Relaxed surfaces of RbSr3Pt8 (R3m)

Miller indices refer to the conventional cell with roughly a = 5.6 Å, c = 27.3 Å. A slab's termination, or an adsorbate's site, needn't be the most stable one. Unless it was free, the lattice is the bulk crystal's, which may come from another functional.

A (0001) slab (16 Pt, 2 Rb and 6 Sr atoms), relaxed in r2SCAN with the first 12 atoms held:
24
Lattice="5.5411 0 0 -2.7706 4.7988 0 0 0 33.4493" pbc="T T F"
Sr 2.771 1.6 12.52
Pt 0 1.586 14.144
Pt -1.397 4.006 14.144
Pt 1.397 4.006 14.144
Sr 2.771 1.6 15.976
Pt 0 0 16.453
Rb 0 3.199 16.997
Pt 1.375 0.794 18.772
Pt 4.166 0.794 18.772
Pt 2.771 3.211 18.772
Sr 0 3.199 20.335
Pt 2.771 1.6 20.984
Rb 0 0 7.613
Pt 2.771 0.02 9.765
Pt 1.402 2.389 9.765
Pt 4.139 2.389 9.765
Sr 0 0 11.244
Pt 0 3.199 11.957
Sr 0 0 21.587
Pt 2.771 0.003 23.18
Pt 1.388 2.398 23.18
Pt 4.153 2.398 23.18
Sr 0 0 25.18
Pt 0 3.199 25.335

A (0001) slab (32 Pt, 4 Rb and 12 Sr atoms), relaxed in r2SCAN with the first 26 atoms held:
48
Lattice="5.5411 0 0 0 9.5975 0 0 0 33.9934" pbc="T T F"
Pt 2.771 1.6 12.481
Pt 0 6.398 12.481
Sr 0 0 13.064
Sr 2.771 4.799 13.064
Pt 1.374 2.406 14.688
Pt 4.167 2.406 14.688
Pt 0 4.785 14.688
Pt 1.397 7.205 14.688
Pt 4.144 7.205 14.688
Pt 2.771 9.584 14.688
Sr 0 0 16.52
Sr 2.771 4.799 16.52
Pt 0 3.199 16.997
Pt 2.771 7.998 16.997
Rb 2.771 1.6 17.541
Rb 0 6.398 17.541
Pt 0 1.612 19.317
Pt 1.375 3.993 19.317
Pt 4.166 3.993 19.317
Pt 2.771 6.41 19.317
Pt 1.396 8.792 19.317
Pt 4.145 8.792 19.317
Sr 2.771 1.6 20.879
Sr 0 6.398 20.879
Pt 0 0 21.528
Pt 2.771 4.799 21.528
Rb 2.771 7.853 7.927
Rb 0 3.297 8.021
Pt 0 0.007 8.231
Pt 1.405 0.839 10.283
Pt 4.136 0.839 10.283
Pt 2.771 3.25 10.325
Pt 1.405 5.564 10.315
Pt 4.136 5.564 10.315
Pt 0 7.936 10.269
Sr 2.771 8.003 11.735
Sr 0 3.198 11.777
Sr 0 3.213 22.122
Sr 2.771 7.982 22.077
Pt 1.388 0.78 23.712
Pt 4.153 0.78 23.712
Pt 2.771 3.228 23.746
Pt 0 7.96 23.737
Pt 1.37 5.626 23.756
Pt 4.171 5.626 23.756
Sr 2.771 8.111 25.489
Sr 0 3.021 25.621
Pt 2.771 1.595 25.898
